Relaxed point defects in MgGeGa2P4 (I-42m)

Each is one defect in a periodic cell, named by the atoms that it adds and removes. Nearby atoms may have rearranged, and its site needn't be the most stable one. Unless it was free, the lattice is the bulk crystal's, which may come from another functional.

Mg in place of one P atom (Ga12Ge6Mg7P23, charge +2, atomic moments summing to 0.5 μB), loosely relaxed in r2SCAN:
48
Lattice="2.7898 -8.3695 -5.4319 2.7898 8.3695 -5.4319 8.3695 -2.7898 5.4319" pbc="T T T"
Ga 5.568 -2.785 -8.223
Ga 8.502 -0.37 -7.939
Ga 5.216 2.895 -7.949
P 4.221 -4.238 -6.966
P 6.847 -1.412 -6.754
P 4.163 1.249 -6.749
Ge 5.379 -5.758 -5.677
Mg 8.359 -2.871 -5.365
Ge 5.576 -0.008 -5.387
Ge 11.151 -0.029 -5.375
Mg 8.383 2.789 -5.34
Mg 3.104 -8.027 -5.237
P 6.758 -4.402 -4.132
P 12.594 -4.132 -4.1
P 4.213 -1.365 -4.097
P 9.812 -1.337 -4.007
P 6.914 1.304 -4.026
P 4.299 4.275 -4.043
Mg 5.128 -6.035 -3.016
Ga 8.379 -5.618 -2.811
Ga 5.559 -2.79 -2.792
Ga 2.801 -0.01 -2.779
Ga 11.139 -2.851 -2.745
Ga 8.368 0.001 -2.686
Ga 5.628 2.821 -2.731
P 4.133 1.471 -1.516
P 7.03 -7.076 -1.424
P 9.64 -4.157 -1.445
P 4.089 -4.143 -1.415
P 7.02 -1.507 -1.426
P 9.714 1.487 -1.385
P 7.072 4.151 -1.393
P 9.766 -9.634 -1.326
P 1.508 -1.372 -1.313
Mg 11.155 -5.612 -0.096
Mg 5.592 0.056 -0.095
Ge 2.797 -2.756 0.034
Ge 8.361 -2.804 -0.041
Ge 8.442 2.868 -0.028
Mg 11.124 0.033 0.064
P 7.073 1.509 1.29
P 9.655 -6.974 1.388
P 7.069 -4.094 1.405
P 4.217 -1.466 1.37
P 9.66 -1.49 1.364
Ga 8.329 0.023 2.63
Ga 8.369 -5.484 2.804
Ga 5.676 -2.778 2.788

Mg in place of one Ge atom (Ga12Ge5Mg7P24, charge -2), loosely relaxed in r2SCAN:
48
Lattice="2.7898 -8.3695 -5.4319 2.7898 8.3695 -5.4319 8.3695 -2.7898 5.4319" pbc="T T T"
Ga 5.647 -2.802 -8.189
Ga 5.504 2.794 -8.185
P 6.954 -1.37 -6.94
P 4.183 1.369 -6.935
P 4.271 -4.231 -6.837
Mg 8.309 -2.75 -5.465
Ge 5.576 -5.572 -5.438
Mg 13.918 -2.781 -5.387
Mg 2.823 -2.737 -5.436
Mg 5.576 0.004 -5.438
Mg 2.828 2.728 -5.437
Mg 8.354 2.74 -5.38
Ge 5.581 5.529 -5.435
P 4.258 -6.885 -4.05
P 9.773 -1.285 -4.088
P 4.287 4.194 -4.051
P 12.46 -4.261 -4.016
P 6.88 -4.233 -4.036
P 4.201 -1.378 -3.934
P 6.958 1.363 -3.926
Ga 5.587 -8.43 -2.768
Ga 11.121 -2.715 -2.762
Ga 8.358 -5.558 -2.727
Ga 5.511 -2.811 -2.675
Ga 2.784 -0.07 -2.664
Ga 8.389 0.055 -2.683
Ga 5.652 2.797 -2.682
Ga 11.164 2.771 -2.697
P 9.694 -9.675 -1.391
P 7.025 -7.043 -1.435
P 4.095 -4.189 -1.368
P 9.7 -4.09 -1.41
P 7.073 -1.489 -1.394
P 4.109 1.483 -1.384
P 1.425 -1.483 -1.321
P 9.734 1.459 -1.319
P 7.056 4.158 -1.332
Mg 5.604 0.001 -0.053
Ge 8.337 -8.348 -0.023
Ge 8.372 -2.799 0.014
Ge 8.386 2.804 0.006
P 9.681 -6.998 1.322
P 4.157 -1.488 1.328
P 7.05 -4.129 1.405
P 9.708 -1.496 1.422
P 7.042 1.469 1.382
Ga 5.582 -2.791 2.714
Ga 8.388 0.008 2.712

Mg in place of one Ge atom (Ga12Ge5Mg7P24, charge -1, atomic moments summing to 0.5 μB), loosely relaxed in r2SCAN:
48
Lattice="2.7898 -8.3695 -5.4319 2.7898 8.3695 -5.4319 8.3695 -2.7898 5.4319" pbc="T T T"
Ga 5.606 -2.821 -8.217
P 6.896 -1.314 -7.002
P 4.243 1.319 -7
P 4.264 -4.228 -6.843
Ge 5.585 -5.559 -5.455
Mg 8.276 -2.711 -5.455
Mg 2.818 -2.75 -5.43
Mg 13.915 -2.781 -5.405
Mg 2.862 2.688 -5.423
Mg 8.367 2.752 -5.378
Ge 5.581 5.536 -5.429
Mg 5.578 0.007 -5.326
P 4.262 -6.878 -4.085
P 9.773 -1.27 -4.085
P 12.453 -4.266 -4.043
P 6.881 -4.227 -4.044
P 4.297 4.189 -4.047
P 4.181 -1.397 -3.915
P 6.989 1.384 -3.905
Ga 5.598 -8.389 -2.795
Ga 2.759 -5.554 -2.779
Ga 11.102 -2.754 -2.78
Ga 8.362 -5.557 -2.734
Ga 5.516 -2.819 -2.666
Ga 2.776 -0.065 -2.653
Ga 8.387 0.043 -2.655
Ga 5.649 2.8 -2.665
Ga 11.163 2.775 -2.686
Ga 8.373 5.578 -2.709
P 9.694 -9.674 -1.396
P 7.022 -7.031 -1.437
P 4.098 -4.186 -1.358
P 9.698 -4.101 -1.406
P 7.066 -1.497 -1.384
P 4.113 1.482 -1.386
P 1.429 -1.487 -1.318
P 9.751 1.441 -1.313
P 7.042 4.171 -1.327
Ge 8.341 -8.345 -0.032
Ge 8.373 -2.803 0.019
Mg 5.599 0.002 -0.045
Ge 8.372 2.789 0.004
P 9.668 -7.003 1.334
P 4.155 -1.491 1.34
P 7.054 -4.126 1.412
P 9.71 -1.502 1.419
P 7.041 1.465 1.384
Ga 8.388 0.007 2.708

Ga in place of one Mg atom (Ga13Ge6Mg5P24, charge -1), relaxed in r2SCAN:
48
Lattice="2.7898 -8.3695 -5.4319 2.7898 8.3695 -5.4319 8.3695 -2.7898 5.4319" pbc="T T T"
Ga 5.633 -2.764 -8.19
Ga 8.329 0.001 -8.177
Ga 5.561 2.761 -8.174
P 4.252 -4.241 -6.875
P 6.891 -1.309 -6.803
P 4.248 1.322 -6.808
Ge 5.533 -5.611 -5.493
Mg 8.373 -2.791 -5.441
Ge 5.545 -0.013 -5.409
Mg 2.803 2.812 -5.418
Mg 8.358 2.779 -5.345
P 4.159 -6.979 -4.122
P 6.87 -4.286 -4.103
P 12.557 -4.179 -4.097
P 9.835 -1.298 -4.053
P 4.21 -1.352 -4.012
P 6.877 1.297 -4.008
P 4.297 4.271 -4.041
Ga 11.172 -2.743 -2.759
Ga 8.31 -5.581 -2.74
Ga 5.572 -2.846 -2.736
Ga 2.745 0.003 -2.708
Ga 8.368 -0.019 -2.723
Ga 5.571 2.791 -2.719
P 6.926 -6.962 -1.406
P 4.192 -4.226 -1.398
P 9.695 -4.119 -1.447
P 7.025 -1.483 -1.403
P 4.11 1.446 -1.394
P 9.694 1.469 -1.393
P 7.061 4.105 -1.391
P 9.759 -9.744 -1.265
P 1.423 -1.402 -1.267
Ge 8.34 -8.291 -0.042
Mg 11.137 -5.592 -0.025
Ge 2.878 -2.809 -0.036
Ge 8.366 -2.808 -0.034
Mg 5.594 0.002 0.019
Ge 8.394 2.797 -0.008
P 9.69 -7.009 1.439
P 7.067 -4.109 1.413
P 9.688 -1.471 1.368
P 7.066 1.478 1.425
P 4.154 -1.462 1.453
Ga 5.633 -2.793 2.747
Ga 8.373 -0.049 2.723
Ga 8.378 -5.542 2.752
Ga 8.358 -2.798 5.363

Ge in place of one Mg atom (Ga12Ge7Mg5P24, charge +2), relaxed in r2SCAN:
48
Lattice="2.7898 -8.3695 -5.4319 2.7898 8.3695 -5.4319 8.3695 -2.7898 5.4319" pbc="T T T"
Ga 5.634 -2.779 -8.136
Ga 8.368 -0.065 -8.125
Ga 5.509 2.799 -8.134
P 4.25 -4.234 -6.842
P 6.893 -1.327 -6.781
P 4.245 1.325 -6.808
Ge 5.56 -5.592 -5.491
Mg 8.325 -2.844 -5.397
Ge 5.553 0.003 -5.412
Ge 11.143 -0.023 -5.381
Mg 2.795 2.811 -5.433
Ge 5.576 5.584 -5.38
P 4.178 -6.964 -4.085
P 12.557 -4.186 -4.093
P 6.902 1.329 -4.058
P 6.828 -4.32 -4.01
P 4.224 -1.327 -4.025
P 9.806 -1.345 -4.039
P 4.26 4.258 -4.022
Ga 8.38 -5.584 -2.731
Ga 5.559 -2.779 -2.712
Ga 11.156 -2.744 -2.711
Ga 8.343 -0.002 -2.733
Ga 2.793 0.054 -2.727
Ga 5.597 2.781 -2.723
Ga 11.099 2.792 -2.73
Ga 8.379 5.514 -2.726
P 7.088 -7.09 -1.423
P 4.068 -4.083 -1.407
P 9.706 -4.12 -1.42
P 7.039 -1.467 -1.402
P 4.126 1.466 -1.39
P 9.693 1.452 -1.408
P 7.041 4.112 -1.38
P 9.764 -9.751 -1.344
P 1.399 -1.391 -1.336
Mg 5.575 -5.593 -0.052
Ge 8.399 2.791 -0.051
Ge 11.158 -11.151 0
Mg 11.149 -5.576 -0.008
Ge 8.38 -2.785 -0.036
Mg 5.617 0.024 0.005
P 7.05 -4.122 1.346
P 9.68 -7.027 1.395
P 4.148 -1.459 1.408
P 9.701 -1.468 1.363
P 7.1 1.498 1.404
Ga 8.434 -0.002 2.689

Ge in place of one Ga atom (Ga11Ge7Mg6P24, charge -1), relaxed in r2SCAN:
48
Lattice="2.7898 -8.3695 -5.4319 2.7898 8.3695 -5.4319 8.3695 -2.7898 5.4319" pbc="T T T"
Ge 5.435 2.7 -8.324
Ga 5.591 -2.8 -8.12
P 4.276 -4.291 -6.798
P 6.926 -1.318 -6.821
P 4.201 1.263 -6.685
Ge 5.669 -5.635 -5.464
Mg 2.806 -2.77 -5.45
Mg 2.823 -8.338 -5.394
Mg 8.396 -2.764 -5.408
Ge 5.591 -0.025 -5.398
Mg 2.773 2.806 -5.392
P 4.44 -6.978 -4.077
P 6.931 -4.266 -4.053
P 12.499 -4.25 -4.01
P 4.282 -1.362 -4.019
P 9.867 -1.299 -4.003
P 6.95 1.306 -4.046
P 4.268 4.276 -4.04
Ga 5.647 -8.419 -2.752
Ga 5.621 2.793 -2.765
Ga 8.359 -5.597 -2.719
Ga 5.557 -2.866 -2.708
Ga 11.162 -2.801 -2.67
Ga 2.798 -0.007 -2.747
Ga 8.377 -0.002 -2.689
P 4.172 1.465 -1.473
P 7.027 -7.057 -1.41
P 4.024 -4.184 -1.446
P 9.673 -4.123 -1.39
P 7.037 -1.494 -1.398
P 1.45 -1.435 -1.403
P 9.691 1.494 -1.366
P 7.047 4.121 -1.379
P 9.677 -9.667 -1.33
Ge 8.354 -8.29 0.032
Mg 5.551 -5.575 -0.048
Ge 2.781 -2.796 -0.042
Ge 8.348 -2.802 0.01
Mg 5.581 0.003 -0.016
Ge 8.366 2.803 0.025
P 9.564 -6.825 1.364
P 6.965 -4.077 1.39
P 4.141 -1.495 1.367
P 9.669 -1.472 1.4
P 7.048 1.458 1.405
Ga 8.286 -5.482 2.712
Ga 5.564 -2.764 2.726
Ga 8.357 -0.02 2.743

Ga in place of one Mg atom (Ga33Ge16Mg15P64, charge +1), relaxed in r2SCAN:
128
Lattice="0 -11.1593 -10.8637 -11.1593 0 -10.8637 11.1593 0 -10.8637" pbc="T T T"
P -1.323 -9.834 -28.529
Mg -2.795 -8.362 -27.14
Mg 2.796 -8.363 -27.143
P -4.258 -9.84 -25.76
P 1.329 -9.832 -25.763
P -1.316 -6.9 -25.759
Ga 2.79 -11.158 -24.438
Ga 0.005 -8.37 -24.436
Ga 5.584 -8.378 -24.44
Ga 2.785 -5.577 -24.44
P -7.039 -9.699 -23.129
P -1.465 -9.692 -23.121
P 4.112 -9.688 -23.118
P -4.118 -7.04 -23.105
P 1.472 -7.046 -23.117
P -1.455 -4.117 -23.129
Mg -5.569 -11.158 -21.727
Ge -2.786 -8.371 -21.731
Ge 2.79 -8.37 -21.724
Ge 8.393 -8.392 -21.684
Mg -5.579 -5.579 -21.691
Mg 0.003 -5.587 -21.725
Ge 2.771 -2.767 -21.682
P -9.755 -9.757 -20.383
P -1.401 -1.401 -20.382
P -4.111 -9.689 -20.338
P 1.468 -9.693 -20.336
P 7.039 -9.698 -20.327
P -7.089 -7.092 -20.339
P -1.467 -7.047 -20.338
P 4.121 -7.04 -20.347
P -4.065 -4.068 -20.341
P 1.464 -4.12 -20.325
Ga -2.787 -11.156 -19.018
Ga 8.377 -11.13 -19.002
Ga -5.583 -8.377 -19.018
Ga 0 -8.371 -19.018
Ga 5.574 -8.359 -19.005
Ga 11.133 -8.377 -19.005
Ga -2.779 -5.573 -19.019
Ga 2.804 -5.584 -19.004
Ga 8.359 -5.575 -19.005
Ga 0.029 -2.783 -19.003
Ga 5.589 -2.801 -19.004
Ga 2.785 -0.028 -19.003
P -6.915 -9.833 -17.691
P -1.324 -9.834 -17.692
P 4.259 -9.842 -17.694
P -9.831 -6.918 -17.693
P -4.262 -6.893 -17.708
P 1.32 -6.899 -17.696
P 6.905 -6.904 -17.682
P -6.894 -4.265 -17.708
P 4.258 -4.255 -17.679
P -1.325 -4.242 -17.689
P -4.244 -1.327 -17.693
P 1.324 -1.323 -17.666
Ge 5.581 -11.155 -16.295
Mg -2.795 -8.361 -16.314
Mg 2.796 -8.363 -16.31
Ge -5.578 -5.58 -16.3
Ge 0.006 -5.58 -16.296
Ge 5.582 -5.58 -16.293
Mg -2.796 -2.794 -16.28
Mg 2.796 -2.794 -16.275
Ge 0 0 -16.274
P -4.241 -9.83 -14.903
P 1.327 -9.836 -14.924
P -6.893 -6.896 -14.891
P -1.327 -6.915 -14.902
P 4.256 -6.905 -14.908
P -4.264 -4.264 -14.892
P 1.32 -4.259 -14.895
P 6.908 -4.256 -14.906
P -9.829 -4.245 -14.903
P -6.915 -1.33 -14.903
P -1.327 -1.328 -14.899
P 4.261 -1.318 -14.896
Ga 2.785 -11.134 -13.587
Ga 0.027 -8.377 -13.588
Ga 5.587 -8.358 -13.583
Ga -2.783 -5.583 -13.577
Ga 2.802 -5.575 -13.583
Ga 8.363 -5.586 -13.581
Ga -5.58 -2.783 -13.575
Ga -0.002 -2.789 -13.573
Ga 5.577 -2.801 -13.583
Ga 11.138 -2.782 -13.588
Ga -2.788 -0.002 -13.573
Ga 8.378 -0.025 -13.588
P -4.069 -7.09 -12.255
P 1.461 -7.042 -12.264
P -7.088 -4.069 -12.256
P -1.472 -4.112 -12.255
P -4.11 -1.471 -12.253
P 1.467 -1.467 -12.256
P 7.043 -1.46 -12.266
P -1.407 -9.752 -12.207
P 4.121 -4.119 -12.243
P -9.748 -1.408 -12.206
Ga 0.003 -11.158 -10.868
Ge 2.766 -8.396 -10.906
Mg -5.579 -5.579 -10.893
Mg -0.002 -5.571 -10.864
Ge -2.787 -2.789 -10.86
Ge 2.79 -2.789 -10.868
Ge 8.399 -2.763 -10.908
Mg 0.001 0.001 -10.863
Mg 5.572 0.001 -10.866
P -1.46 -7.039 -9.463
P -4.118 -4.119 -9.483
P 1.471 -4.113 -9.477
P -7.035 -1.46 -9.461
P -1.465 -1.467 -9.472
P 4.115 -1.47 -9.477
Ga 2.783 -5.586 -8.156
Ga 0.004 -2.791 -8.156
Ga 5.586 -2.783 -8.157
Ga 2.791 -0.003 -8.156
P -1.318 -4.259 -6.83
P -4.256 -1.317 -6.831
P 1.328 -1.327 -6.831
Mg 2.797 -2.797 -5.451
Ge 0.003 -0.001 -5.452
Ge -0.002 -5.58 -5.434
Mg -2.794 -2.795 -5.445
Ge -5.577 -0.003 -5.432
P -1.322 -1.323 -4.059

Ge in place of one Ga atom (Ga31Ge17Mg16P64, charge +1), relaxed in r2SCAN:
128
Lattice="0 -11.1593 -10.8637 -11.1593 0 -10.8637 11.1593 0 -10.8637" pbc="T T T"
P -1.316 -9.818 -28.549
Ge 0.036 -11.157 -27.146
Mg 2.813 -8.391 -27.142
P -4.257 -9.84 -25.763
P 1.334 -9.83 -25.751
P -1.328 -6.906 -25.749
Ga -2.79 -11.157 -24.435
Ga 0.003 -8.369 -24.423
Ga 2.795 -5.586 -24.436
P -7.06 -9.696 -23.114
P -1.467 -9.693 -23.115
P 4.117 -9.683 -23.112
P -4.115 -7.051 -23.112
P 1.472 -7.046 -23.112
P -1.462 -4.113 -23.117
Mg -5.575 -11.156 -21.73
Mg 0 -11.157 -21.722
Ge -2.785 -8.368 -21.725
Ge 2.79 -8.369 -21.719
Ge 8.374 -8.398 -21.744
Mg 0.003 -5.579 -21.721
P -9.704 -9.694 -20.34
P -4.107 -9.695 -20.341
P 1.465 -9.691 -20.335
P 7.046 -9.687 -20.338
P -7.04 -7.051 -20.336
P -1.462 -7.048 -20.337
P 4.115 -7.042 -20.338
P -4.108 -4.111 -20.332
P 1.474 -4.11 -20.336
P -1.458 -1.473 -20.336
Ga -2.784 -11.156 -19.011
Ga 2.79 -11.157 -19.017
Ga -5.562 -8.373 -19.015
Ga 0.001 -8.369 -19.011
Ga 5.57 -8.366 -19.014
Ga -2.784 -5.583 -19.016
Ga 2.79 -5.581 -19.01
Ga 8.36 -5.569 -18.979
Ga 0.002 -2.803 -19.01
Ga 5.581 -2.791 -19.006
Ga 2.807 -0.013 -18.982
P -6.89 -9.836 -17.688
P -1.321 -9.835 -17.688
P 4.261 -9.841 -17.692
P -9.838 -6.921 -17.688
P -4.256 -6.898 -17.691
P 1.323 -6.901 -17.691
P 6.897 -6.904 -17.686
P -6.909 -4.262 -17.686
P -1.324 -4.259 -17.688
P 4.258 -4.26 -17.689
P -4.247 -1.314 -17.689
P 1.325 -1.326 -17.689
Ge 0.003 -11.158 -16.303
Ge 5.582 -11.157 -16.297
Mg -2.788 -8.367 -16.301
Mg 2.791 -8.369 -16.305
Mg 8.352 -8.347 -16.272
Ge -5.576 -5.58 -16.298
Ge 0.002 -5.581 -16.302
Ge 5.578 -5.576 -16.289
Ge 11.133 -5.583 -16.283
Mg -2.785 -2.788 -16.299
Mg 2.798 -2.793 -16.29
Ge 5.587 -0.005 -16.291
P -4.249 -9.834 -14.907
P 1.328 -9.837 -14.913
P -6.898 -6.901 -14.903
P -1.322 -6.9 -14.912
P 4.253 -6.907 -14.907
P -9.828 -4.275 -14.913
P -4.253 -4.253 -14.911
P 1.319 -4.253 -14.911
P 6.908 -4.256 -14.904
P -6.898 -1.324 -14.908
P -1.326 -1.305 -14.914
P 4.259 -1.321 -14.902
Ga -5.571 -8.373 -13.577
Ga 0.004 -8.369 -13.602
Ga 5.576 -8.365 -13.574
Ga -2.785 -5.576 -13.593
Ga 2.794 -5.569 -13.593
Ga 8.361 -5.575 -13.566
Ga -5.576 -2.791 -13.584
Ga 0.004 -2.783 -13.587
Ga 5.584 -2.789 -13.58
Ga 2.804 -0.001 -13.566
P -1.459 -9.697 -12.274
P -4.095 -7.042 -12.251
P 1.465 -7.041 -12.273
P -7.042 -4.111 -12.259
P -1.472 -4.107 -12.263
P 4.116 -4.114 -12.26
P -9.686 -1.472 -12.265
P -4.112 -1.471 -12.256
P 1.464 -1.462 -12.255
P 7.051 -1.467 -12.255
Ge 2.792 -8.339 -10.879
Mg -5.58 -5.583 -10.867
Mg 0.021 -5.558 -10.887
Mg 5.585 -5.572 -10.864
Ge -8.368 -2.793 -10.87
Ge -2.788 -2.788 -10.865
Ge 2.795 -2.787 -10.874
Ge 8.37 -2.792 -10.866
Mg 5.577 -0.004 -10.866
Mg 11.143 -0.02 -10.886
P -1.449 -7.046 -9.474
P -4.108 -4.121 -9.477
P 1.465 -4.105 -9.476
P -7.048 -1.463 -9.48
P -1.467 -1.468 -9.472
P 4.11 -1.468 -9.474
Ge 0.003 -8.371 -8.153
Ga 2.801 -5.569 -8.18
Ga 5.58 -2.788 -8.153
Ga 8.363 -0.007 -8.181
Ga 0.005 -2.777 -8.148
P -1.315 -4.254 -6.824
P -4.254 -1.319 -6.829
P 1.33 -1.321 -6.824
Mg -2.792 -2.785 -5.431
Mg 2.789 -2.788 -5.431
P -1.315 -1.326 -4.049
Ga -0.001 -2.796 -2.724
Ga -2.789 -0.012 -2.728
Ga 2.789 -0.002 -2.729

Mg in place of one Ga atom (Ga31Ge16Mg17P64, charge -1), relaxed in r2SCAN:
128
Lattice="0 -11.1593 -10.8637 -11.1593 0 -10.8637 11.1593 0 -10.8637" pbc="T T T"
Mg -0.004 -8.369 -29.865
P -1.38 -9.927 -28.508
Mg -2.774 -8.384 -27.176
P -4.246 -9.837 -25.776
P 1.306 -9.849 -25.791
P -1.311 -6.894 -25.787
Ga 0.001 -8.371 -24.464
Ga 5.556 -8.364 -24.455
Ga -8.367 -11.154 -24.437
Ga 8.364 -11.143 -24.427
P -7.013 -9.687 -23.147
P -1.465 -9.69 -23.126
P 4.101 -9.699 -23.128
P 1.463 -7.051 -23.123
P -4.109 -7.041 -23.133
P -1.474 -4.104 -23.122
Mg 5.578 -11.152 -21.725
Ge -8.338 -8.404 -21.732
Ge -2.794 -8.37 -21.738
Ge 2.79 -8.369 -21.73
Mg -5.585 -5.589 -21.727
Mg -0.007 -5.579 -21.736
Ge -2.79 -2.79 -21.721
P -9.615 -9.738 -20.38
P -4.115 -9.687 -20.333
P 1.466 -9.693 -20.335
P 7.04 -9.693 -20.334
P -7.046 -7.043 -20.333
P -1.472 -7.048 -20.339
P 4.111 -7.047 -20.332
P -4.121 -4.117 -20.339
P 1.458 -4.114 -20.342
P -1.476 -1.46 -20.337
Ga -5.593 -8.367 -19.006
Ga -0.004 -8.37 -19.011
Ga 5.587 -8.37 -19.006
Ga -8.353 -5.563 -18.98
Ga -2.796 -5.581 -19.009
Ga 2.787 -5.573 -19.014
Ga -0.003 -2.78 -19.015
Ga 5.573 -2.787 -19.012
Ga -2.813 -0.017 -18.985
P -6.912 -9.842 -17.687
P -1.325 -9.838 -17.682
P 4.252 -9.834 -17.682
P -4.254 -6.908 -17.681
P 1.319 -6.898 -17.687
P 6.907 -6.896 -17.688
P -1.323 -4.259 -17.69
P 4.251 -4.253 -17.683
P -6.884 -4.238 -17.683
P -4.282 -1.342 -17.688
P 1.323 -1.326 -17.689
P -9.787 -6.814 -17.642
Ge -5.586 -11.155 -16.299
Mg -8.388 -8.354 -16.308
Mg -2.792 -8.372 -16.282
Mg 2.787 -8.365 -16.288
Ge -5.582 -5.581 -16.294
Ge -0.002 -5.576 -16.288
Ge 5.58 -5.581 -16.303
Ge -11.128 -5.547 -16.289
Mg -8.37 -2.789 -16.29
Mg -2.796 -2.791 -16.295
Mg 2.78 -2.787 -16.294
Ge -0.042 -0.038 -16.29
P -4.27 -9.837 -14.899
P 1.319 -9.831 -14.897
P -6.917 -6.901 -14.909
P -1.322 -6.903 -14.896
P 4.263 -6.901 -14.905
P -4.258 -4.259 -14.901
P 1.329 -4.264 -14.891
P 6.902 -4.256 -14.908
P -9.847 -4.218 -14.873
P -1.322 -1.365 -14.874
P -6.904 -1.321 -14.9
P 4.253 -1.322 -14.903
Ga -0.002 -8.368 -13.557
Ga 5.596 -8.374 -13.598
Ga -8.377 -5.571 -13.583
Ga -2.796 -5.581 -13.57
Ga 2.789 -5.597 -13.566
Ga 8.383 -5.58 -13.595
Ga -5.579 -2.788 -13.574
Ga -0.007 -2.812 -13.559
Ga 5.578 -2.79 -13.581
Ga -2.787 -0.008 -13.585
Ga 2.769 0 -13.592
P -4.154 -7.048 -12.281
P -7.052 -4.11 -12.254
P 4.111 -4.112 -12.255
P 1.465 -1.476 -12.256
P 7.043 -1.471 -12.252
P -1.484 -9.675 -12.236
P 1.477 -7.06 -12.235
P -1.47 -4.123 -12.239
P -9.697 -1.454 -12.244
P -4.109 -1.466 -12.25
Ge -2.828 -8.331 -10.868
Mg -5.582 -5.572 -10.858
Ge -8.372 -2.785 -10.862
Ge -2.791 -2.79 -10.854
Ge 2.786 -2.792 -10.859
Mg -5.583 -0.001 -10.86
Mg 0 -0.001 -10.868
Mg 0.008 -11.137 -10.849
Mg -0.014 -5.597 -10.843
P -1.55 -6.998 -9.516
P -4.133 -4.091 -9.466
P 1.473 -4.118 -9.471
P -7.033 -1.485 -9.471
P -1.461 -1.463 -9.469
P 4.115 -1.468 -9.475
Ga -2.804 -5.563 -8.175
Ga -8.362 -0.014 -8.177
Ga 0.002 -2.8 -8.146
Ga 5.576 -2.793 -8.147
Ga -2.793 0 -8.148
Ga 2.792 -0.002 -8.144
P -1.329 -4.253 -6.823
P -4.263 -1.321 -6.822
P 1.319 -1.32 -6.821
Mg -2.789 -2.786 -5.434
Ge -0.002 -0.001 -5.422
Ge 5.58 -0.001 -5.431
P -1.336 -1.315 -4.029
Ga -0.001 -2.768 -2.697

Ga in place of one Ge atom (Ga33Ge15Mg16P64, charge -1), relaxed in r2SCAN:
128
Lattice="0 -11.1593 -10.8637 -11.1593 0 -10.8637 11.1593 0 -10.8637" pbc="T T T"
P -1.327 -9.836 -28.56
Mg -2.771 -8.391 -27.168
Ge 0 -5.591 -27.159
Mg 2.77 -8.389 -27.15
P -4.247 -9.848 -25.761
P 1.327 -9.833 -25.76
P -1.314 -6.915 -25.761
Ga -5.575 -8.377 -24.451
Ga -2.787 -5.59 -24.45
Ga 2.774 -11.123 -24.443
Ga 0.038 -8.385 -24.445
Ga 5.569 -8.373 -24.444
Ga 2.787 -5.59 -24.442
Ga -0.001 -2.797 -24.44
P -7.048 -9.687 -23.119
P -1.469 -9.695 -23.128
P 4.12 -9.689 -23.1
P -4.116 -7.05 -23.119
P 1.469 -7.04 -23.099
P -1.477 -4.115 -23.12
Mg -5.582 -11.157 -21.727
Ge -8.376 -8.376 -21.72
Ge -2.785 -8.378 -21.737
Ge 2.797 -8.363 -21.717
Mg -0.006 -5.58 -21.727
Mg 5.578 -5.581 -21.726
Ge -2.787 -2.786 -21.721
Mg -0.002 -0.001 -21.714
P 7.036 -9.691 -20.354
P 1.467 -4.122 -20.354
P -9.693 -9.693 -20.328
P -4.115 -9.689 -20.337
P 1.465 -9.694 -20.335
P -7.046 -7.047 -20.337
P -1.474 -7.048 -20.339
P 4.118 -7.042 -20.322
P -4.117 -4.116 -20.338
P -1.47 -1.47 -20.33
Ga 8.383 -11.123 -19.011
Ga -5.588 -8.378 -19.006
Ga -0.002 -8.367 -19.015
Ga 5.588 -8.373 -19.009
Ga 11.121 -8.385 -19.009
Ga -8.375 -5.588 -19.006
Ga -2.786 -5.575 -19.008
Ga 2.786 -5.571 -19.011
Ga 8.371 -5.593 -19.01
Ga -5.575 -2.786 -19.007
Ga 0.035 -2.777 -19.01
Ga 5.568 -2.791 -19.011
Ga 2.775 -0.039 -19.01
P -6.913 -9.848 -17.694
P -1.326 -9.839 -17.689
P 4.257 -9.839 -17.685
P -9.846 -6.912 -17.696
P -4.262 -6.9 -17.69
P 1.321 -6.901 -17.687
P 6.909 -6.91 -17.677
P -6.9 -4.262 -17.689
P 4.247 -4.251 -17.677
P -1.317 -4.25 -17.696
P -4.249 -1.315 -17.697
P 1.322 -1.325 -17.698
Mg -2.795 -8.368 -16.296
Mg 2.791 -8.367 -16.294
Ge -5.581 -5.582 -16.29
Ge -0.002 -5.572 -16.297
Ge 5.578 -5.581 -16.304
Mg -8.368 -2.794 -16.295
Mg -2.775 -2.773 -16.287
Mg 2.766 -2.77 -16.305
Mg 8.364 -2.794 -16.294
Ge -5.571 -0.002 -16.296
Ga -0.003 -0.002 -16.293
Ge 5.569 -0.002 -16.294
P -4.259 -9.837 -14.906
P 1.323 -9.838 -14.903
P -6.91 -6.909 -14.913
P -1.326 -6.902 -14.907
P 4.258 -6.9 -14.903
P -9.837 -4.261 -14.905
P -4.253 -4.254 -14.912
P 6.898 -4.263 -14.904
P 1.311 -4.249 -14.898
P -6.902 -1.325 -14.906
P -1.331 -1.331 -14.896
P 4.243 -1.315 -14.897
Ga -0.003 -8.367 -13.578
Ga -2.79 -5.574 -13.579
Ga 2.782 -5.575 -13.587
Ga -5.572 -2.79 -13.58
Ga -0.041 -2.779 -13.582
Ga 5.57 -2.787 -13.588
Ga -8.366 -0.003 -13.577
Ga -2.778 -0.043 -13.58
Ga 8.362 -0.003 -13.577
P -1.469 -9.695 -12.257
P -4.121 -7.044 -12.267
P 1.471 -7.049 -12.255
P -7.043 -4.119 -12.267
P 4.111 -4.115 -12.257
P -9.695 -1.468 -12.256
P 1.464 -1.47 -12.263
P 7.042 -1.476 -12.255
P -1.473 -4.124 -12.237
P -4.124 -1.474 -12.235
Ge -2.798 -8.365 -10.873
Mg 0.002 -5.582 -10.863
Mg 5.577 -5.582 -10.865
Ge -8.364 -2.797 -10.872
Ge -2.799 -2.801 -10.854
Ge 2.782 -2.787 -10.874
Mg -0.002 -0.002 -10.873
Mg 5.578 -0.005 -10.863
P -1.47 -7.041 -9.491
P -4.12 -4.122 -9.458
P 1.472 -4.116 -9.474
P -7.039 -1.471 -9.49
P -1.467 -1.471 -9.471
P 4.112 -1.475 -9.475
Ga -0.001 -2.8 -8.15
Ga -2.797 -0.004 -8.151
Ga 2.793 -0.002 -8.151
P -1.324 -4.262 -6.82
P -4.263 -1.324 -6.821
P 1.322 -1.326 -6.826
Ge -0.001 -0.002 -5.432
P -1.326 -1.326 -4.039
